Relaxed structures from a DFT study of these cases:
- atomic O on the Si-terminated NbSi2(10-12) surface; 1.0 O atoms/nm²
- subsurface interstitial O under the Si-terminated NbSi2(10-12) surface; 1.0 O atoms/nm²
- inward diffusion of O at the Si-terminated NbSi2(10-12) surface; 1.0 O atoms/nm²
- outward diffusion of O at the Si-terminated NbSi2(10-12) surface; 1.0 O atoms/nm²
- the transition state for diffusion of O into the Si-terminated NbSi2(10-12) surface; 1.0 O atoms/nm²

They can include metastable forms, forms that only their symmetry keeps from distorting, and reference structures, such as a clean host or a free molecule. Many lattices were held, and may come from another functional. Learned potentials proposed many of the starting structures, and made any amorphous part.

A slab (24 Nb, 1 O and 52 Si atoms), relaxed in rev-vdW-DF2 with the first 24 atoms held:
77
Lattice="9.6135 0 0 0 10.6258 0 0 0 23.9" pbc="T T F"
Si 1.15 6.619 5.537
Si 5.957 6.619 5.537
Si 3.553 10.208 5.5
Si 8.36 10.208 5.5
Si 2.403 2.51 5.987
Si 7.21 2.51 5.987
Si 3.657 5.579 6.362
Si 8.464 5.579 6.362
Nb 1.202 9.098 6.381
Nb 6.008 9.098 6.381
Nb 0 1.47 6.812
Nb 4.807 1.47 6.812
Nb 1.202 4.468 7.243
Nb 6.008 4.468 7.243
Si 3.657 7.987 7.262
Si 8.464 7.987 7.262
Si 2.403 0.43 7.637
Si 7.21 0.43 7.637
Si 3.553 3.358 8.124
Si 8.36 3.358 8.124
Si 1.15 6.947 8.087
Si 5.957 6.947 8.087
Si 0 9.874 8.573
Si 4.807 9.874 8.573
Si 1.258 2.309 8.918
Si 6.057 2.305 8.931
Nb 3.594 5.839 8.98
Nb 8.403 5.839 8.981
Nb 2.397 8.821 9.423
Nb 7.205 8.819 9.423
Nb 3.602 1.194 9.832
Nb 8.401 1.189 9.839
Si 1.249 4.73 9.813
Si 6.053 4.72 9.827
Si 4.795 7.807 10.229
Si 0.001 7.813 10.252
Si 1.149 0.101 10.692
Si 5.944 0.087 10.732
Si 3.563 3.692 10.668
Si 8.344 3.692 10.674
Si 2.369 6.646 11.163
Si 7.192 6.62 11.168
Nb 1.188 2.611 11.523
Nb 6.01 2.582 11.556
Si 3.658 9.691 11.578
Si 8.452 9.69 11.575
Nb 4.797 5.601 11.976
Nb 9.602 5.589 11.955
Si 3.675 1.488 12.414
Si 8.451 1.49 12.423
Nb 5.988 8.551 12.436
Nb 1.187 8.61 12.531
Si 2.431 4.521 12.782
Si 7.19 4.557 12.804
Si 1.14 0.562 13.165
Si 6.006 0.364 13.329
Si 3.53 7.438 13.314
Si 8.375 7.44 13.293
Si 4.808 3.311 13.803
Si 9.607 3.343 13.754
Si 1.199 6.255 14.178
Nb 3.485 9.927 14.154
Nb 8.512 9.908 14.156
Si 5.969 6.44 14.282
Nb 2.414 2.313 14.496
Nb 7.212 2.32 14.51
O 1.221 9.387 14.658
Nb 3.62 5.265 14.955
Nb 8.396 5.257 14.964
Si 5.965 8.964 15.05
Si 4.873 1.26 15.303
Si 0.03 1.421 15.283
Si 1.146 4.275 15.715
Si 5.98 4.355 15.706
Si 3.863 7.707 15.743
Si 8.194 7.701 15.742
Si 1.092 8.068 15.724

A slab (24 Nb, 1 O and 52 Si atoms), relaxed in rev-vdW-DF2 with the first 24 atoms held:
77
Lattice="9.6135 0 0 0 10.6258 0 0 0 23.9" pbc="T T F"
Si 1.15 6.619 5.537
Si 5.957 6.619 5.537
Si 3.553 10.208 5.5
Si 8.36 10.208 5.5
Si 2.403 2.51 5.987
Si 7.21 2.51 5.987
Si 3.657 5.579 6.362
Si 8.464 5.579 6.362
Nb 1.202 9.098 6.381
Nb 6.008 9.098 6.381
Nb 0 1.47 6.812
Nb 4.807 1.47 6.812
Nb 1.202 4.468 7.243
Nb 6.008 4.468 7.243
Si 3.657 7.987 7.262
Si 8.464 7.987 7.262
Si 2.403 0.43 7.637
Si 7.21 0.43 7.637
Si 3.553 3.358 8.124
Si 8.36 3.358 8.124
Si 1.15 6.947 8.087
Si 5.957 6.947 8.087
Si 0 9.874 8.573
Si 4.807 9.874 8.573
Si 1.252 2.319 8.923
Si 6.063 2.302 8.934
Nb 3.584 5.834 8.976
Nb 8.391 5.827 8.975
Nb 2.39 8.819 9.419
Nb 7.207 8.828 9.424
Nb 3.595 1.204 9.843
Si 1.226 4.71 9.833
Si 6.039 4.718 9.829
Nb 8.425 1.199 9.882
Si 4.808 7.779 10.218
Si 9.591 7.792 10.213
Si 1.172 0.097 10.656
Si 5.961 0.116 10.717
Si 3.542 3.703 10.694
Si 8.337 3.691 10.69
Si 2.358 6.623 11.146
Si 7.178 6.623 11.154
Nb 1.206 2.608 11.548
Si 3.789 9.688 11.455
Nb 5.993 2.588 11.563
Si 8.445 9.676 11.594
Nb 4.781 5.621 11.979
Nb 9.578 5.591 11.983
Nb 1.147 8.55 12.432
Nb 5.983 8.575 12.429
Si 8.411 1.439 12.513
Si 3.645 1.579 12.472
O 1.602 10.545 12.732
Si 2.385 4.594 12.806
Si 7.148 4.562 12.815
Si 8.291 7.429 13.313
Si 3.498 7.478 13.257
Si 5.906 0.419 13.369
Si 9.564 3.391 13.612
Si 4.78 3.4 13.784
Nb 3.38 9.982 13.988
Si 0.825 0.605 14.157
Si 1.117 6.455 14.244
Nb 8.241 9.865 14.173
Si 5.978 6.489 14.278
Nb 7.138 2.397 14.557
Nb 2.406 2.513 14.621
Nb 8.374 5.256 14.977
Nb 3.567 5.381 14.958
Si 1.136 8.869 15.128
Si 5.877 9.022 15.073
Si 4.759 1.411 15.335
Si 5.889 4.45 15.725
Si 8.697 7.699 15.719
Si 3.752 7.867 15.66
Si 9.495 2.547 15.844
Si 1.239 4.565 15.867

A slab (24 Nb, 1 O and 52 Si atoms), relaxed in rev-vdW-DF2 with the first 24 atoms held:
77
Lattice="9.6135 0 0 0 10.6258 0 0 0 23.9" pbc="T T F"
Si 1.15 6.619 5.537
Si 5.957 6.619 5.537
Si 3.553 10.208 5.5
Si 8.36 10.208 5.5
Si 2.403 2.51 5.987
Si 7.21 2.51 5.987
Si 3.657 5.579 6.362
Si 8.464 5.579 6.362
Nb 1.202 9.098 6.381
Nb 6.008 9.098 6.381
Nb 0 1.47 6.812
Nb 4.807 1.47 6.812
Nb 1.202 4.468 7.243
Nb 6.008 4.468 7.243
Si 3.657 7.987 7.262
Si 8.464 7.987 7.262
Si 2.403 0.43 7.637
Si 7.21 0.43 7.637
Si 3.553 3.358 8.124
Si 8.36 3.358 8.124
Si 1.15 6.947 8.087
Si 5.957 6.947 8.087
Si 0 9.874 8.573
Si 4.807 9.874 8.573
Si 1.254 2.304 8.933
Si 6.058 2.303 8.931
Nb 3.591 5.832 8.977
Nb 8.399 5.832 8.975
Nb 2.389 8.821 9.416
Nb 7.2 8.824 9.41
Nb 3.599 1.2 9.832
Nb 8.406 1.198 9.835
Si 1.243 4.714 9.829
Si 6.055 4.712 9.825
Si 4.797 7.8 10.218
Si 9.597 7.798 10.224
Si 1.132 0.091 10.73
Si 5.952 0.098 10.724
Si 3.554 3.686 10.689
Si 8.359 3.691 10.692
Si 2.385 6.616 11.156
Si 7.188 6.617 11.156
Si 3.656 9.693 11.544
Nb 1.202 2.578 11.564
Nb 6.007 2.583 11.551
Si 8.461 9.7 11.567
Nb 4.804 5.592 11.974
Nb 9.609 5.602 11.987
Si 3.657 1.465 12.444
Si 8.466 1.481 12.435
Nb 1.189 8.573 12.403
Nb 5.977 8.575 12.416
Si 2.398 4.548 12.793
Si 7.193 4.561 12.802
Si 5.971 0.385 13.34
Si 3.551 7.451 13.275
Si 8.337 7.468 13.264
Si 1.169 0.397 13.351
Si 4.803 3.33 13.792
Si 9.608 3.328 13.8
Nb 3.57 9.902 14.115
Nb 8.371 9.937 14.166
Si 1.184 6.385 14.28
Si 5.99 6.436 14.266
Nb 7.207 2.34 14.511
Nb 2.399 2.362 14.521
Nb 3.595 5.29 14.942
Nb 8.396 5.279 14.954
Si 0.903 8.707 15.015
Si 5.88 8.833 15.064
Si 4.852 1.316 15.306
Si 0.046 1.353 15.331
Si 1.15 4.363 15.736
Si 5.966 4.379 15.712
Si 8.122 7.722 15.701
Si 3.685 7.723 15.764
O 2.401 8.97 15.862
